Relaxed surfaces of Be5Ni4Si2 (P-3m1)

Miller indices refer to the conventional cell with roughly a = 3.7 Å, c = 9.0 Å. A slab's termination, or an adsorbate's site, needn't be the most stable one. Unless it was free, the lattice is the bulk crystal's, which may come from another functional.

A (0001) slab (10 Be, 8 Ni and 4 Si atoms), relaxed in PBEsol:
22
Lattice="3.6783 0 0 -1.8392 3.1855 0 0 0 30.7057" pbc="T T F"
Si 0 2.124 7.086
Ni 1.839 1.062 7.819
Be 0 0 8.555
Ni 0 2.124 9.368
Be 1.839 1.062 10.067
Be 0 0 10.827
Be 0 2.124 11.552
Ni 1.839 1.062 12.314
Be 0 0 13.064
Ni 0 2.124 13.78
Si 1.839 1.062 14.626
Si 0 2.124 16.08
Ni 1.839 1.062 16.925
Be 0 0 17.642
Ni 0 2.124 18.391
Be 1.839 1.062 19.154
Be 0 0 19.878
Be 0 2.124 20.639
Ni 1.839 1.062 21.338
Be 0 0 22.151
Ni 0 2.124 22.886
Si 1.839 1.062 23.619

A (10-10) slab (40 Be, 32 Ni and 16 Si atoms), relaxed in PBEsol:
88
Lattice="7.3567 0 0 0 9.0861 0 0 0 26.7222" pbc="T T F"
Be 3.678 6.91 7.213
Be 0 8.813 7.427
Be 3.678 9.043 7.39
Si 1.877 5.373 7.986
Si 5.48 5.373 7.986
Ni 1.853 3.055 8.059
Ni 5.504 3.055 8.059
Ni 1.871 7.684 8.104
Ni 5.485 7.684 8.104
Be 1.815 0.743 8.183
Be 5.542 0.743 8.183
Ni 0 1.543 9.026
Ni 3.678 1.521 9.041
Si 0 3.881 8.976
Si 3.678 3.861 9.043
Ni 0 6.218 9.023
Ni 3.678 6.166 9.225
Be 3.678 8.376 9.337
Be 0 8.401 9.385
Be 1.84 2.258 10.114
Be 5.517 2.258 10.114
Be 1.811 6.898 10.199
Be 5.546 6.898 10.199
Be 1.847 0.044 10.29
Be 5.509 0.044 10.29
Si 0 5.313 11.145
Be 3.678 0.742 11.243
Be 0 0.767 11.193
Ni 0 3.026 11.152
Ni 3.678 2.978 11.186
Si 3.678 5.267 11.266
Ni 0 7.601 11.365
Ni 3.678 7.595 11.356
Ni 1.823 1.525 12.259
Ni 5.533 1.525 12.259
Si 1.83 3.831 12.273
Si 5.527 3.831 12.273
Ni 1.83 6.116 12.32
Ni 5.527 6.116 12.32
Be 1.841 8.388 12.353
Be 5.516 8.388 12.353
Be 0 0.051 13.336
Be 3.678 2.229 13.279
Be 0 2.296 13.281
Be 3.678 6.79 13.441
Be 0 6.857 13.443
Be 3.678 9.035 13.386
Be 1.838 0.698 14.369
Be 5.519 0.698 14.369
Ni 1.848 2.97 14.402
Ni 5.508 2.97 14.402
Si 1.848 5.255 14.449
Si 5.508 5.255 14.449
Ni 1.855 7.561 14.464
Ni 5.502 7.561 14.464
Ni 0 1.491 15.366
Ni 3.678 1.485 15.357
Si 0 3.819 15.456
Ni 0 6.108 15.536
Be 0 8.344 15.479
Be 3.678 8.319 15.529
Si 3.678 3.773 15.577
Ni 3.678 6.06 15.57
Be 1.831 9.042 16.432
Be 5.526 9.042 16.432
Be 1.867 2.188 16.523
Be 5.489 2.188 16.523
Be 1.838 6.828 16.609
Be 5.518 6.828 16.609
Be 3.678 0.685 17.337
Be 0 0.71 17.385
Ni 0 2.92 17.498
Ni 3.678 2.868 17.699
Si 0 5.225 17.68
Si 3.678 5.205 17.746
Ni 3.678 7.543 17.696
Ni 0 7.565 17.682
Be 1.863 8.343 18.539
Be 5.493 8.343 18.539
Ni 1.807 1.402 18.618
Ni 5.55 1.402 18.618
Si 1.801 3.713 18.736
Si 5.555 3.713 18.736
Ni 1.826 6.031 18.663
Ni 5.531 6.031 18.663
Be 0 0.043 19.332
Be 3.678 0.273 19.295
Be 0 2.176 19.509

A (11-20) slab (30 Be, 24 Ni and 12 Si atoms), relaxed in PBEsol:
66
Lattice="6.3711 0 0 0 9.0861 0 0 0 23.1759" pbc="T T F"
Si 4.292 3.829 6.896
Si 2.079 5.257 6.896
Be 2.195 0.679 7.043
Be 0.027 2.256 7.033
Ni 2.186 2.954 7.012
Ni 4.185 6.132 7.012
Be 6.344 6.83 7.033
Be 4.176 8.407 7.043
Ni 4.319 1.517 7.068
Ni 2.052 7.569 7.068
Be 0 0 7.163
Ni 1.054 1.484 8.843
Be 3.197 2.232 8.807
Si 1.087 3.817 8.756
Si 5.284 5.269 8.756
Be 3.174 6.854 8.807
Ni 5.317 7.602 8.843
Be 3.186 0 8.901
Be 5.277 0.735 8.869
Ni 5.334 2.99 8.85
Ni 1.037 6.096 8.85
Be 1.094 8.351 8.869
Be 0 0 10.644
Ni 2.115 2.968 10.643
Ni 4.256 6.118 10.643
Be 2.118 0.702 10.701
Ni 4.235 1.519 10.669
Be 6.361 2.237 10.676
Si 4.252 3.827 10.669
Si 2.119 5.259 10.669
Be 0.01 6.849 10.676
Ni 2.136 7.567 10.669
Be 4.254 8.384 10.701
Be 3.186 0 12.532
Be 5.303 0.702 12.475
Ni 1.049 1.519 12.507
Be 3.176 2.237 12.5
Ni 5.301 2.968 12.533
Si 1.066 3.827 12.506
Si 5.305 5.259 12.506
Ni 1.07 6.118 12.533
Be 3.195 6.849 12.5
Ni 5.322 7.567 12.507
Be 1.068 8.384 12.475
Be 0 0 14.275
Be 2.091 0.735 14.307
Ni 4.239 1.484 14.333
Ni 2.148 2.99 14.325
Ni 4.223 6.096 14.325
Ni 2.132 7.602 14.333
Be 4.28 8.351 14.307
Be 0.011 2.232 14.369
Si 4.273 3.817 14.42
Si 2.098 5.269 14.42
Be 6.36 6.854 14.369
Be 3.186 0 16.013
Be 5.38 0.679 16.133
Ni 1.133 1.517 16.108
Be 3.212 2.256 16.143
Be 3.159 6.83 16.143
Ni 5.238 7.569 16.108
Be 0.991 8.407 16.133
Ni 5.371 2.954 16.163
Ni 1 6.132 16.163
Si 1.106 3.829 16.28
Si 5.265 5.257 16.28

A (01-14) slab (30 Be, 24 Ni and 12 Si atoms), relaxed in PBEsol:
66
Lattice="3.6783 0 0 0 15.6499 0 0 0 23.3229" pbc="T T F"
Si 0 1.248 6.951
Ni 1.839 2.66 6.965
Be 0 4.036 6.959
Be 0 6.517 7.029
Si 0 14.403 6.952
Be 0 11.71 7.058
Ni 1.839 13.007 7.09
Ni 1.839 5.328 7.151
Be 0 9.239 7.173
Ni 1.839 10.448 7.213
Be 1.839 7.838 7.256
Si 1.839 1.298 8.781
Be 1.839 14.372 8.781
Si 1.839 3.872 8.874
Ni 0 5.238 8.9
Ni 0 7.826 8.86
Be 1.839 9.21 8.929
Be 0 10.577 8.946
Be 1.839 11.802 8.925
Ni 0 13.071 8.922
Be 1.839 6.491 8.969
Ni 0 15.625 8.966
Ni 1.839 2.541 10.75
Si 0 3.907 10.724
Ni 1.839 7.883 10.68
Be 0 9.189 10.722
Ni 1.839 10.491 10.731
Be 0 11.841 10.747
Be 1.839 13.114 10.702
Ni 1.839 15.62 10.722
Be 0 1.236 10.787
Si 0 6.505 10.776
Be 0 14.341 10.786
Si 1.839 6.552 12.547
Be 1.839 11.82 12.536
Be 1.839 14.365 12.536
Be 1.839 1.215 12.576
Ni 0 2.565 12.592
Be 1.839 3.867 12.601
Ni 0 5.173 12.643
Si 1.839 9.149 12.599
Ni 0 10.515 12.573
Ni 0 13.086 12.601
Be 0 15.592 12.621
Be 0 1.254 14.398
Be 1.839 2.48 14.377
Be 0 3.846 14.394
Be 0 6.566 14.354
Ni 1.839 7.818 14.422
Si 0 9.184 14.449
Ni 1.839 13.081 14.357
Ni 1.839 15.635 14.401
Ni 1.839 5.23 14.463
Si 0 11.758 14.542
Be 0 14.334 14.542
Ni 0 2.609 16.11
Be 1.839 3.818 16.15
Be 0 5.218 16.067
Ni 0 0.05 16.233
Ni 0 7.728 16.172
Be 1.839 1.346 16.265
Be 1.839 6.54 16.294
Be 1.839 9.02 16.364
Ni 0 10.397 16.358
Si 1.839 11.808 16.372
Si 1.839 14.303 16.371
